Relaxed structures from a DFT study of Fe on In's site at the inversion domain boundary of the type IDB* on (10-10) in InN (P63mc)

They can include metastable forms and reference structures, such as a clean host or a free molecule. Learned potentials proposed many of the starting structures, and made any amorphous part.

A guest at one site (FeIn143N144, net moment 5 μB), relaxed in r2SCAN:
288
Lattice="10.6427 0 0 0 11.4441 0 0 0 36.9844" pbc="T T T"
In 0 0.004 0.973
In 3.543 0.008 0.979
In 7.099 0.008 0.979
N 0 3.566 0.977
N 3.532 3.556 1.002
N 7.11 3.556 1.002
In 0 5.735 0.976
In 3.543 5.729 0.984
In 7.099 5.729 0.984
N 0 9.276 0.975
N 3.543 9.279 0.977
N 7.099 9.279 0.977
N 1.77 0.702 1.996
N 5.321 0.696 1.995
N 8.873 0.702 1.996
In 1.749 2.87 2.031
In 5.321 2.866 2.004
In 8.893 2.869 2.031
N 1.771 6.414 2.015
N 5.321 6.419 1.997
N 8.872 6.414 2.015
In 1.772 8.59 2.007
In 5.321 8.59 1.994
In 8.871 8.59 2.007
In 5.321 0.009 4.044
In 5.321 5.73 4.046
N 1.767 9.316 4.046
N 5.321 9.278 4.044
N 8.876 9.316 4.046
In 1.755 0.049 4.054
In 8.887 0.049 4.054
N 1.648 3.504 4.119
N 8.994 3.504 4.119
N 5.321 3.556 4.054
In 1.75 5.693 4.059
In 8.892 5.693 4.059
In 3.538 8.585 5.048
In 7.105 8.585 5.048
N 3.547 0.703 5.06
N 7.095 0.703 5.06
N 0 0.863 5.057
Fe 0 2.855 5.052
In 3.519 2.868 5.055
In 7.123 2.868 5.055
N 0 6.441 5.062
N 3.534 6.411 5.054
N 7.108 6.411 5.054
In 0 8.594 5.052
N 0 3.513 6.945
In 0 0.048 7.087
In 3.548 0.007 7.112
In 7.095 0.007 7.112
N 3.547 3.574 7.099
N 7.095 3.574 7.099
In 0 5.695 7.089
In 3.546 5.736 7.117
In 7.097 5.736 7.117
N 0 9.323 7.09
N 3.544 9.285 7.098
N 7.098 9.285 7.098
N 1.774 0.689 8.094
N 5.321 0.683 8.102
N 8.869 0.689 8.094
In 1.755 2.89 8.053
In 5.321 2.891 8.091
In 8.888 2.89 8.053
N 1.758 6.401 8.095
N 5.321 6.412 8.104
N 8.884 6.401 8.095
In 1.763 8.616 8.09
In 5.321 8.617 8.097
In 8.88 8.616 8.09
N 1.765 2.889 10.225
N 8.877 2.889 10.225
In 1.771 0.681 10.253
In 5.321 0.67 10.263
In 8.871 0.68 10.253
N 5.321 2.877 10.252
In 1.77 6.39 10.257
In 5.321 6.395 10.265
In 8.872 6.391 10.257
N 1.772 8.597 10.251
N 5.321 8.602 10.258
N 8.871 8.597 10.251
In 0 3.554 11.239
In 3.541 3.553 11.232
In 7.101 3.553 11.232
In 0 9.278 11.244
In 3.544 9.277 11.244
In 7.099 9.277 11.244
N 0 0 11.257
N 3.542 -0.001 11.258
N 7.1 -0.001 11.258
N 0 5.719 11.265
N 3.545 5.718 11.259
N 7.097 5.718 11.259
In 0 0.699 13.309
In 3.546 0.7 13.309
In 7.096 0.7 13.309
N 0 2.867 13.297
N 3.544 2.869 13.293
N 7.098 2.869 13.293
In 0 6.423 13.312
In 3.546 6.421 13.31
In 7.096 6.421 13.31
N 0 8.592 13.302
N 3.546 8.59 13.302
N 7.096 8.59 13.302
N 1.773 0.005 14.329
N 5.321 0.006 14.325
N 8.869 0.005 14.329
In 1.773 3.555 14.323
In 5.321 3.555 14.316
In 8.869 3.555 14.323
N 1.773 5.727 14.33
N 5.321 5.727 14.326
N 8.869 5.727 14.33
In 1.773 9.278 14.326
In 5.321 9.277 14.324
In 8.869 9.278 14.326
In 1.773 0.696 16.379
In 5.321 0.696 16.376
In 8.869 0.696 16.379
N 1.773 2.867 16.374
N 5.321 2.867 16.37
N 8.869 2.867 16.374
In 1.773 6.417 16.38
In 5.321 6.417 16.377
In 8.868 6.417 16.38
N 1.773 8.589 16.377
N 5.321 8.588 16.375
N 8.868 8.589 16.377
N -0.001 0.005 17.404
N 3.548 0.005 17.402
N 7.094 0.005 17.402
In -0.001 3.556 17.401
In 3.548 3.555 17.399
In 7.094 3.555 17.399
N -0.001 5.727 17.404
N 3.548 5.727 17.403
N 7.094 5.727 17.403
In -0.001 9.278 17.403
In 3.548 9.278 17.402
In 7.094 9.278 17.402
N 3.547 2.866 19.45
N 7.094 2.866 19.45
In -0.001 0.694 19.453
In 3.547 0.694 19.453
In 7.094 0.694 19.453
N -0.001 2.866 19.451
In -0.001 6.416 19.454
In 3.547 6.416 19.453
In 7.094 6.416 19.453
N -0.001 8.588 19.452
N 3.547 8.588 19.452
N 7.094 8.588 19.452
N 1.773 0.005 20.478
N 5.321 0.005 20.478
N 8.868 0.005 20.478
In 1.773 3.555 20.476
In 5.321 3.555 20.476
In 8.868 3.555 20.476
N 1.773 5.727 20.479
N 5.321 5.727 20.479
N 8.868 5.727 20.479
In 1.773 9.278 20.477
In 5.321 9.278 20.477
In 8.868 9.278 20.477
In 1.773 0.692 22.53
In 5.321 0.692 22.53
In 8.868 0.692 22.53
N 1.773 2.864 22.527
N 5.321 2.864 22.527
N 8.868 2.864 22.527
In 1.773 6.414 22.531
In 5.321 6.414 22.53
In 8.868 6.414 22.531
N 1.773 8.586 22.527
N 5.321 8.586 22.527
N 8.868 8.586 22.527
In -0.001 3.558 23.546
In 3.547 3.558 23.546
In 7.094 3.558 23.546
In -0.001 9.28 23.546
In 3.547 9.28 23.546
In 7.094 9.28 23.546
N -0.001 0.005 23.554
N 3.547 0.005 23.554
N 7.094 0.005 23.554
N -0.001 5.727 23.554
N 3.547 5.727 23.554
N 7.094 5.727 23.554
In -0.001 0.69 25.612
In 3.547 0.69 25.612
In 7.094 0.69 25.612
N -0.001 2.856 25.598
N 3.547 2.856 25.597
N 7.094 2.856 25.597
In -0.001 6.411 25.613
In 3.547 6.411 25.613
In 7.094 6.411 25.613
N -0.001 8.577 25.597
N 3.547 8.577 25.597
N 7.094 8.577 25.597
N 1.773 0.015 26.606
N 5.321 0.015 26.605
N 8.868 0.015 26.606
In 1.773 3.529 26.601
In 5.321 3.53 26.601
In 8.868 3.529 26.601
N 1.773 5.737 26.607
N 5.321 5.737 26.606
N 8.868 5.737 26.607
In 1.773 9.252 26.6
In 5.321 9.252 26.599
In 8.868 9.252 26.6
In 1.774 0.034 28.768
In 5.321 0.034 28.767
In 8.868 0.034 28.768
N 1.774 3.548 28.764
N 5.321 3.548 28.763
N 8.867 3.548 28.764
In 1.774 5.755 28.769
In 5.321 5.755 28.768
In 8.868 5.755 28.769
N 1.774 9.27 28.762
N 5.321 9.27 28.761
N 8.868 9.27 28.762
N -0.001 0.708 29.77
N 3.547 0.708 29.771
N 7.094 0.708 29.771
In -0.001 2.874 29.757
In 3.548 2.874 29.759
In 7.094 2.874 29.759
N -0.001 6.43 29.771
N 3.547 6.43 29.772
N 7.094 6.43 29.772
In -0.001 8.596 29.754
In 3.547 8.596 29.755
In 7.094 8.596 29.755
In -0.001 0.005 31.82
In 3.548 0.005 31.822
In 7.093 0.005 31.822
N -0.001 3.558 31.816
N 3.549 3.558 31.818
N 7.092 3.558 31.818
In -0.001 5.726 31.821
In 3.548 5.726 31.823
In 7.094 5.726 31.823
N -0.001 9.281 31.812
N 3.548 9.281 31.813
N 7.094 9.281 31.813
N 1.773 0.699 32.838
N 5.321 0.7 32.843
N 8.868 0.699 32.838
In 1.774 2.871 32.84
In 5.321 2.871 32.849
In 8.868 2.871 32.84
N 1.773 6.421 32.84
N 5.321 6.42 32.845
N 8.868 6.421 32.84
In 1.773 8.593 32.835
In 5.321 8.593 32.839
In 8.868 8.593 32.835
In 1.774 0.008 34.888
In 5.321 0.009 34.893
In 8.868 0.008 34.888
N 1.774 3.558 34.892
N 5.321 3.556 34.906
N 8.868 3.558 34.892
In 1.773 5.729 34.889
In 5.321 5.728 34.896
In 8.869 5.729 34.889
N 1.774 9.281 34.886
N 5.321 9.281 34.89
N 8.868 9.281 34.886
N 0 0.697 35.91
N 3.546 0.699 35.915
N 7.096 0.699 35.915
In 0 2.868 35.916
In 3.541 2.87 35.929
In 7.101 2.87 35.929
N 0 6.421 35.912
N 3.545 6.418 35.917
N 7.097 6.418 35.917
In 0 8.592 35.909
In 3.546 8.59 35.913
In 7.096 8.59 35.913

A guest at one site (FeIn143N144, net moment 5 μB), relaxed in r2SCAN:
288
Lattice="10.6427 0 0 0 11.4441 0 0 0 36.9844" pbc="T T T"
In 0.018 0.015 1.015
In 3.53 0.015 1.015
In 7.095 0.012 0.979
N 0.015 3.558 0.984
N 3.533 3.558 0.984
N 7.095 3.567 0.973
In 0.011 5.735 0.981
In 3.537 5.735 0.981
In 7.095 5.737 0.973
N 0 9.291 0.977
N 3.548 9.291 0.977
N 7.095 9.284 0.973
N 5.322 0.709 1.995
N 8.869 0.71 1.995
In 1.774 2.837 2.02
In 5.32 2.878 1.993
In 8.87 2.878 1.993
N 5.319 6.421 1.994
N 8.872 6.421 1.994
N 1.774 6.459 2.002
In 1.774 8.634 2.016
In 5.321 8.592 1.993
In 8.87 8.592 1.993
N 1.774 0.65 2.146
Fe 1.774 0.003 4.04
In 5.293 0.017 4.038
In 8.898 0.017 4.038
N 1.774 3.588 4.039
N 5.308 3.557 4.047
N 8.882 3.557 4.047
In 1.774 5.746 4.041
In 5.312 5.736 4.046
In 8.879 5.736 4.046
N 5.322 9.293 4.039
N 8.869 9.293 4.039
N 1.774 9.45 4.039
N 0.127 0.647 4.977
N 3.421 0.647 4.977
N 7.095 0.699 5.045
In 0.024 2.832 5.036
In 3.524 2.832 5.036
In 7.095 2.869 5.048
In 0.02 8.633 5.04
In 3.528 8.633 5.04
In 7.095 8.592 5.05
N 7.095 6.422 5.055
N 0.007 6.46 5.053
N 3.541 6.46 5.053
In 0.024 0.017 7.074
In 3.524 0.017 7.074
In 7.095 0.014 7.103
N 0.004 3.568 7.078
N 3.544 3.568 7.078
N 7.095 3.574 7.097
In 0.002 5.738 7.099
In 3.546 5.738 7.099
In 7.095 5.738 7.112
N 0.004 9.299 7.099
N 3.544 9.299 7.099
N 7.095 9.293 7.1
N 1.774 0.699 8.095
N 5.306 0.69 8.071
N 8.885 0.69 8.071
In 1.774 2.903 8.095
In 5.317 2.898 8.085
In 8.874 2.898 8.085
N 1.774 6.405 8.101
N 5.317 6.41 8.098
N 8.873 6.41 8.098
In 1.774 8.614 8.099
In 5.317 8.619 8.093
In 8.873 8.619 8.093
In 5.315 0.664 10.24
In 8.875 0.664 10.24
N 5.32 2.871 10.247
N 8.871 2.871 10.247
In 1.774 0.669 10.254
N 1.774 2.877 10.255
In 1.774 6.385 10.262
In 5.32 6.39 10.259
In 8.87 6.39 10.259
N 1.774 8.592 10.259
N 5.32 8.597 10.255
N 8.87 8.597 10.255
In 3.55 3.547 11.246
In 7.095 3.545 11.239
In 10.641 3.547 11.246
In 0 9.271 11.248
In 3.547 9.271 11.248
In 7.095 9.273 11.244
N 7.095 11.44 11.243
N 3.549 5.713 11.263
N 7.095 5.712 11.258
N 10.641 5.713 11.263
N 0 11.437 11.256
N 3.548 11.437 11.256
In -0.001 0.695 13.308
In 3.548 0.695 13.308
In 7.095 0.695 13.299
N 0 2.862 13.304
N 3.548 2.862 13.304
N 7.095 2.863 13.298
In 0 6.417 13.313
In 3.548 6.417 13.313
In 7.095 6.416 13.309
N 0 8.585 13.305
N 3.548 8.585 13.305
N 7.095 8.585 13.301
N 1.774 0.001 14.327
N 5.324 0.001 14.325
N 8.867 0.001 14.325
In 1.774 3.55 14.326
In 5.323 3.55 14.325
In 8.868 3.55 14.325
N 1.774 5.722 14.331
N 5.323 5.722 14.33
N 8.868 5.722 14.33
In 1.774 9.273 14.328
In 5.322 9.273 14.327
In 8.868 9.273 14.327
In 1.774 0.691 16.378
In 5.322 0.691 16.376
In 8.868 0.691 16.376
N 1.774 2.862 16.378
N 5.322 2.862 16.377
N 8.869 2.862 16.377
In 1.774 6.413 16.381
In 5.322 6.413 16.38
In 8.869 6.413 16.38
N 1.774 8.585 16.379
N 5.322 8.585 16.378
N 8.869 8.585 16.378
N -0.001 0.002 17.403
N 3.548 0.002 17.403
N 7.095 0.001 17.403
In 0 3.552 17.403
In 3.548 3.552 17.403
In 7.095 3.552 17.403
N 0 5.723 17.405
N 3.548 5.723 17.405
N 7.095 5.723 17.405
In 0 9.274 17.404
In 3.548 9.274 17.404
In 7.095 9.274 17.404
In 0 0.691 19.453
In 3.548 0.691 19.453
In 7.095 0.691 19.454
N 0 2.863 19.453
N 3.548 2.863 19.453
N 7.095 2.863 19.453
In 0 6.413 19.455
In 3.548 6.413 19.455
In 7.095 6.413 19.455
N 0 8.585 19.454
N 3.548 8.585 19.454
N 7.095 8.585 19.454
N 1.774 0.002 20.479
N 5.322 0.002 20.48
N 8.869 0.002 20.48
In 1.774 3.553 20.478
In 5.321 3.553 20.478
In 8.869 3.553 20.478
N 1.774 5.724 20.48
N 5.321 5.724 20.48
N 8.869 5.724 20.48
In 1.774 9.275 20.478
In 5.322 9.275 20.479
In 8.869 9.275 20.479
In 1.774 0.691 22.531
In 5.322 0.691 22.532
In 8.869 0.691 22.532
N 1.774 2.863 22.528
N 5.322 2.863 22.529
N 8.869 2.863 22.529
In 1.774 6.413 22.532
In 5.322 6.413 22.532
In 8.869 6.413 22.532
N 1.774 8.585 22.529
N 5.322 8.585 22.529
N 8.869 8.585 22.529
In 0 3.557 23.547
In 3.548 3.557 23.547
In 7.095 3.557 23.547
In 0 9.279 23.548
In 3.548 9.279 23.548
In 7.095 9.279 23.548
N 0 0.004 23.556
N 3.548 0.004 23.556
N 7.095 0.004 23.556
N 0 5.725 23.555
N 3.548 5.725 23.555
N 7.095 5.726 23.556
In 0 0.689 25.614
In 3.548 0.689 25.614
In 7.095 0.689 25.614
N 0 2.855 25.598
N 3.548 2.855 25.598
N 7.095 2.855 25.598
In 0 6.412 25.614
In 3.548 6.412 25.614
In 7.095 6.412 25.614
N 0 8.578 25.599
N 3.548 8.578 25.599
N 7.095 8.578 25.599
N 1.774 0.016 26.608
N 5.322 0.016 26.61
N 8.869 0.016 26.61
In 1.774 3.53 26.601
In 5.322 3.53 26.602
In 8.869 3.53 26.602
N 1.774 5.737 26.606
N 5.322 5.737 26.607
N 8.869 5.737 26.607
In 1.774 9.252 26.601
In 5.322 9.253 26.602
In 8.869 9.253 26.602
In 1.774 0.034 28.771
In 5.322 0.034 28.773
In 8.868 0.034 28.773
N 1.774 3.548 28.763
N 5.322 3.548 28.764
N 8.868 3.548 28.764
In 1.774 5.756 28.768
In 5.322 5.756 28.769
In 8.869 5.756 28.769
N 1.774 9.27 28.763
N 5.322 9.271 28.764
N 8.869 9.271 28.764
N 0 0.708 29.775
N 3.548 0.708 29.775
N 7.095 0.708 29.78
In 0 2.874 29.756
In 3.548 2.874 29.756
In 7.095 2.874 29.759
N 0 6.431 29.77
N 3.548 6.431 29.77
N 7.095 6.431 29.773
In 0 8.596 29.757
In 3.548 8.596 29.757
In 7.095 8.597 29.759
In 0.001 0.006 31.826
In 3.547 0.006 31.826
In 7.095 0.007 31.833
N 0 3.56 31.814
N 3.548 3.56 31.814
N 7.095 3.559 31.818
In 0 5.728 31.821
In 3.548 5.728 31.821
In 7.095 5.728 31.824
N 0 9.283 31.814
N 3.548 9.283 31.814
N 7.095 9.283 31.817
N 1.774 0.7 32.848
In 1.774 2.872 32.838
In 5.32 2.872 32.84
In 8.871 2.872 32.84
N 1.774 6.423 32.838
N 5.321 6.423 32.84
N 8.87 6.423 32.84
In 1.774 8.595 32.837
In 5.32 8.596 32.839
In 8.87 8.596 32.839
N 5.318 0.7 32.851
N 8.873 0.7 32.851
In 1.774 0.01 34.899
In 5.314 0.012 34.905
In 8.877 0.012 34.905
N 1.774 3.562 34.887
N 5.318 3.561 34.891
N 8.873 3.561 34.891
In 1.774 5.733 34.888
In 5.319 5.732 34.89
In 8.871 5.732 34.89
N 1.774 9.283 34.888
N 5.318 9.285 34.89
N 8.872 9.285 34.89
N 0.01 0.7 35.941
N 3.538 0.7 35.941
N 7.095 0.701 35.915
In 0.004 2.872 35.918
In 3.544 2.872 35.918
In 7.095 2.872 35.91
N 0.002 6.423 35.915
N 3.546 6.423 35.915
N 7.095 6.425 35.908
In 0.003 8.595 35.916
In 3.545 8.595 35.916
In 7.095 8.596 35.908

A guest at one site (FeIn143N144, net moment 5 μB), relaxed in r2SCAN:
288
Lattice="10.6427 0 0 0 11.4441 0 0 0 36.9844" pbc="T T T"
Fe 0.001 0 0.967
In 3.519 0.015 0.964
In 7.124 0.015 0.964
N 0 3.586 0.967
N 3.535 3.555 0.974
N 7.108 3.555 0.974
In 0.001 5.743 0.967
In 3.538 5.733 0.972
In 7.105 5.733 0.972
N 3.548 9.291 0.966
N 7.096 9.291 0.966
N 0.001 9.449 0.966
N 1.648 0.646 1.906
N 8.996 0.646 1.906
N 5.322 0.698 1.972
In 1.751 2.834 1.97
In 8.893 2.834 1.97
In 5.322 2.871 1.982
N 5.322 6.42 1.982
N 1.767 6.458 1.981
N 8.876 6.458 1.981
In 1.755 8.634 1.973
In 5.322 8.594 1.982
In 8.889 8.634 1.973
In 1.75 0.014 3.996
In 5.322 0.01 4.023
In 8.894 0.014 3.996
N 1.771 3.557 4.012
N 5.322 3.563 4.03
N 8.872 3.557 4.012
In 1.772 5.735 4.02
In 5.322 5.734 4.033
In 8.871 5.735 4.02
N 1.77 9.29 4.03
N 5.322 9.283 4.031
N 8.873 9.29 4.03
N 0 0.707 5.049
N 3.533 0.697 5.023
N 7.111 0.698 5.023
In 0 2.873 5.043
In 3.543 2.867 5.036
In 7.1 2.867 5.036
N 3.544 6.421 5.049
N 7.1 6.421 5.049
In 0 8.587 5.046
In 3.544 8.59 5.04
In 7.1 8.59 5.04
N 0 6.418 5.051
In 0 0.013 7.102
In 3.542 0.015 7.089
In 7.101 0.015 7.089
N 0 3.572 7.093
N 3.546 3.569 7.087
N 7.098 3.569 7.087
In 0 5.737 7.109
In 3.546 5.735 7.106
In 7.097 5.735 7.106
N 0 9.292 7.095
N 3.547 9.293 7.09
N 7.097 9.293 7.09
N 1.775 0.688 8.095
N 5.322 0.687 8.08
N 8.869 0.688 8.095
In 1.774 2.894 8.093
In 5.322 2.895 8.086
In 8.869 2.894 8.093
N 1.775 6.411 8.101
N 5.322 6.411 8.097
N 8.869 6.411 8.101
In 1.775 8.618 8.096
In 5.322 8.62 8.091
In 8.868 8.618 8.096
In 5.321 0.665 10.247
N 5.321 2.873 10.248
In 1.774 0.667 10.257
In 8.869 0.667 10.257
N 1.774 2.874 10.255
N 8.869 2.874 10.255
In 1.774 6.39 10.262
In 5.322 6.391 10.259
In 8.869 6.39 10.262
N 1.774 8.598 10.257
N 5.321 8.598 10.253
N 8.869 8.598 10.257
In 0 3.549 11.248
In 3.549 3.548 11.245
In 7.094 3.548 11.245
In 0 9.272 11.249
In 3.549 9.272 11.248
In 7.094 9.272 11.248
N 0 5.715 11.264
N 3.549 5.714 11.262
N 7.094 5.714 11.262
N 0 11.438 11.261
N 3.55 11.438 11.258
N 7.093 11.438 11.258
In 0 0.696 13.312
In 3.549 0.696 13.31
In 7.094 0.696 13.31
N 0 2.864 13.306
N 3.548 2.864 13.304
N 7.095 2.864 13.304
In 0 6.418 13.315
In 3.548 6.418 13.313
In 7.095 6.418 13.313
N 0 8.586 13.307
N 3.548 8.586 13.306
N 7.095 8.586 13.306
N 1.775 0.002 14.33
N 5.321 0.002 14.331
N 8.868 0.002 14.33
In 1.774 3.551 14.329
In 5.321 3.551 14.329
In 8.868 3.551 14.329
N 1.774 5.723 14.332
N 5.321 5.723 14.333
N 8.869 5.723 14.332
In 1.774 9.274 14.33
In 5.321 9.274 14.33
In 8.869 9.274 14.33
In 1.774 0.692 16.382
In 5.321 0.692 16.382
In 8.869 0.692 16.382
N 1.774 2.863 16.38
N 5.321 2.863 16.38
N 8.869 2.863 16.38
In 1.774 6.414 16.383
In 5.321 6.414 16.383
In 8.869 6.414 16.383
N 1.774 8.586 16.381
N 5.321 8.586 16.381
N 8.869 8.586 16.381
N 0 0.003 17.407
N 3.548 0.002 17.407
N 7.095 0.002 17.407
In 0 3.553 17.406
In 3.548 3.553 17.406
In 7.095 3.553 17.406
N 0 5.724 17.408
N 3.548 5.724 17.408
N 7.095 5.724 17.408
In 0 9.275 17.407
In 3.548 9.275 17.407
In 7.095 9.275 17.407
In 0 0.692 19.458
In 3.548 0.692 19.458
In 7.095 0.692 19.458
N 0 2.863 19.456
N 3.548 2.863 19.456
N 7.095 2.863 19.456
In 0 6.414 19.458
In 3.548 6.414 19.458
In 7.095 6.414 19.458
N 0 8.586 19.457
N 3.548 8.586 19.457
N 7.095 8.586 19.457
N 1.774 0.003 20.484
N 5.321 0.003 20.484
N 8.869 0.003 20.484
In 1.774 3.554 20.481
In 5.321 3.554 20.481
In 8.869 3.554 20.481
N 1.774 5.725 20.483
N 5.321 5.725 20.483
N 8.869 5.725 20.483
In 1.774 9.276 20.482
In 5.321 9.276 20.482
In 8.869 9.276 20.482
In 1.774 0.691 22.536
In 5.321 0.691 22.536
In 8.869 0.691 22.536
N 1.774 2.863 22.532
N 5.321 2.863 22.531
N 8.869 2.863 22.532
In 1.774 6.413 22.535
In 5.321 6.413 22.535
In 8.869 6.413 22.535
N 1.774 8.586 22.532
N 5.321 8.585 22.532
N 8.869 8.586 22.532
In 0 3.558 23.55
N 0 0.004 23.559
N 3.548 0.004 23.561
N 7.095 0.004 23.561
In 3.548 3.558 23.551
In 7.095 3.558 23.551
N 0 5.726 23.558
N 3.548 5.726 23.559
N 7.095 5.726 23.559
In 0 9.28 23.55
In 3.548 9.28 23.551
In 7.095 9.28 23.551
In 0 0.69 25.618
In 3.548 0.69 25.619
In 7.094 0.69 25.619
N 0 2.855 25.6
N 3.548 2.855 25.601
N 7.095 2.855 25.601
In 0 6.412 25.616
In 3.548 6.412 25.617
In 7.095 6.412 25.617
N 0 8.578 25.601
N 3.549 8.578 25.603
N 7.094 8.578 25.603
N 1.774 0.016 26.613
N 5.321 0.018 26.618
N 8.869 0.016 26.613
In 1.774 3.53 26.603
In 5.322 3.529 26.605
In 8.869 3.53 26.603
N 1.774 5.737 26.608
N 5.321 5.737 26.611
N 8.869 5.737 26.608
In 1.774 9.253 26.604
In 5.322 9.255 26.607
In 8.869 9.253 26.604
In 1.774 0.033 28.775
In 5.322 0.033 28.783
In 8.87 0.033 28.775
N 1.774 3.547 28.765
N 5.322 3.547 28.768
N 8.869 3.547 28.765
In 1.774 5.755 28.77
In 5.322 5.755 28.773
In 8.869 5.755 28.77
N 1.774 9.27 28.766
N 5.322 9.27 28.769
N 8.869 9.27 28.766
N 0 0.707 29.781
N 3.545 0.707 29.784
N 7.099 0.707 29.784
In 0 2.873 29.758
In 3.546 2.873 29.76
In 7.097 2.873 29.76
N 0 6.43 29.772
N 3.547 6.43 29.774
N 7.096 6.43 29.774
In 0 8.596 29.758
In 3.547 8.596 29.76
In 7.097 8.596 29.76
In 0 0.005 31.833
In 3.54 0.007 31.839
In 7.104 0.007 31.839
N 0 3.56 31.814
N 3.544 3.558 31.819
N 7.099 3.558 31.819
In 0 5.727 31.822
In 3.546 5.727 31.824
In 7.098 5.727 31.824
N 0 9.281 31.815
N 3.545 9.283 31.818
N 7.099 9.283 31.818
N 5.322 0.7 32.843
In 1.77 2.872 32.843
In 5.322 2.871 32.836
In 8.873 2.872 32.843
N 1.773 6.421 32.842
N 5.322 6.424 32.836
N 8.871 6.421 32.842
In 1.772 8.594 32.842
In 5.322 8.595 32.834
In 8.872 8.594 32.842
N 1.765 0.699 32.869
N 8.879 0.699 32.869
In 1.757 0.012 34.928
In 5.322 0.009 34.892
In 8.887 0.012 34.928
N 1.76 3.556 34.896
N 5.322 3.565 34.884
N 8.884 3.556 34.896
In 1.764 5.732 34.893
In 5.322 5.734 34.885
In 8.88 5.732 34.893
N 1.774 9.289 34.889
N 5.322 9.282 34.885
N 8.87 9.289 34.889
N 3.549 0.708 35.907
N 7.095 0.708 35.907
In 0 2.835 35.933
In 3.547 2.876 35.905
In 7.097 2.876 35.905
N 3.545 6.419 35.906
N 7.098 6.419 35.906
N 0 6.458 35.914
In 0 8.633 35.928
In 3.547 8.591 35.905
In 7.096 8.591 35.905
N 0 0.648 36.059
